Relaxed crystal structures

Dy2PS (R-3m), relaxed in r2SCAN:
{"group": "R-3m", "cell": {"a": 3.952, "c": 19.385}, "sites": [["P", "3a", 0, 0, 0], ["S", "3b", 0, 0, 0.5], ["Dy", "6c", 0, 0, 0.2528]]}

La3PS2 (Immm), relaxed in r2SCAN:
{"group": "Immm", "cell": {"a": 4.209, "b": 12.632, "c": 5.945}, "sites": [["P", "2a", 0, 0, 0], ["S", "4g", 0, 0.3333, 0], ["La", "2c", 0.5, 0.5, 0], ["La", "4h", 0, 0.3367, 0.5]]}

CaY5P2S4 (C2/m), relaxed in r2SCAN:
{"group": "C2/m", "cell": {"a": 6.867, "b": 11.892, "c": 6.865, "beta": 109.57}, "sites": [["Ca", "2b", 0, 0.5, 0], ["Y", "4g", 0, 0.1616, 0], ["Y", "2c", 0, 0, 0.5], ["Y", "4h", 0, 0.3394, 0.5], ["P", "4i", 0.2476, 0, 0.2506], ["S", "8j", 0.2521, 0.3311, 0.2526]]}

Dy2PCl2 (P-3m1), relaxed in r2SCAN:
{"group": "P-3m1", "cell": {"a": 3.932, "c": 9.516}, "sites": [["P", "1a", 0, 0, 0], ["Dy", "2d", "1/3", "2/3", 0.1616], ["Cl", "2d", "1/3", "2/3", 0.6674]]}

CaNd5P2S4 (C2/m), relaxed in r2SCAN:
{"group": "C2/m", "cell": {"a": 7.099, "b": 12.332, "c": 7.099, "beta": 109.53}, "sites": [["Ca", "2b", 0, 0.5, 0], ["Nd", "4g", 0, 0.1622, 0], ["Nd", "2c", 0, 0, 0.5], ["Nd", "4h", 0, 0.3381, 0.5], ["P", "4i", 0.2515, 0, 0.2481], ["S", "8j", 0.2486, 0.3344, 0.2493]]}

CaY5P2S4 (P-3m1), relaxed in r2SCAN:
{"group": "P-3m1", "cell": {"a": 3.965, "c": 19.419}, "sites": [["Ca", "1a", 0, 0, 0], ["S", "2d", "1/3", "2/3", 0.0851], ["Y", "2d", "1/3", "2/3", 0.8272], ["P", "2c", 0, 0, 0.2524], ["Y", "2d", "1/3", "2/3", 0.3333], ["S", "2d", "1/3", "2/3", 0.5808], ["Y", "1b", 0, 0, 0.5]]}

SrY5P2S4 (P-3m1), relaxed in r2SCAN:
{"group": "P-3m1", "cell": {"a": 3.995, "c": 19.653}, "sites": [["Sr", "1a", 0, 0, 0], ["S", "2d", "1/3", "2/3", 0.0932], ["Y", "2d", "1/3", "2/3", 0.8215], ["P", "2c", 0, 0, 0.257], ["Y", "2d", "1/3", "2/3", 0.3363], ["S", "2d", "1/3", "2/3", 0.5792], ["Y", "1b", 0, 0, 0.5]]}

SrY5P2S4 (P-3m1), relaxed in PBEsol:
{"group": "P-3m1", "cell": {"a": 3.945, "c": 19.399}, "sites": [["Sr", "1a", 0, 0, 0], ["S", "2d", "1/3", "2/3", 0.0935], ["Y", "2d", "1/3", "2/3", 0.822], ["P", "2c", 0, 0, 0.2572], ["Y", "2d", "1/3", "2/3", 0.3371], ["S", "2d", "1/3", "2/3", 0.5794], ["Y", "1b", 0, 0, 0.5]]}

SrY5P2S4 (P-3m1), relaxed in r2SCAN:
{"group": "P-3m1", "cell": {"a": 3.993, "c": 39.383}, "sites": [["S", "1a", 0, 0, 0], ["Sr", "2d", "1/3", "2/3", 0.0461], ["S", "2d", "1/3", "2/3", 0.907], ["Y", "2c", 0, 0, 0.1352], ["P", "2d", "1/3", "2/3", 0.1749], ["Y", "2d", "1/3", "2/3", 0.7859], ["S", "2c", 0, 0, 0.2569], ["Y", "2d", "1/3", "2/3", 0.2996], ["P", "2d", "1/3", "2/3", 0.6611], ["Y", "2c", 0, 0, 0.3785], ["S", "2d", "1/3", "2/3", 0.4207], ["Y", "2d", "1/3", "2/3", 0.5386], ["S", "1b", 0, 0, 0.5]]}

SrY5P2S4 (P63/mmc), relaxed in r2SCAN:
{"group": "P6_3/mmc", "cell": {"a": 3.986, "c": 39.514}, "sites": [["Y", "2a", 0, 0, 0], ["S", "4f", "1/3", "2/3", 0.0394], ["Y", "4f", "1/3", "2/3", 0.9186], ["P", "4e", 0, 0, 0.121], ["Y", "4f", "1/3", "2/3", 0.1601], ["S", "4f", "1/3", "2/3", 0.7975], ["Sr", "2b", 0, 0, 0.25]]}
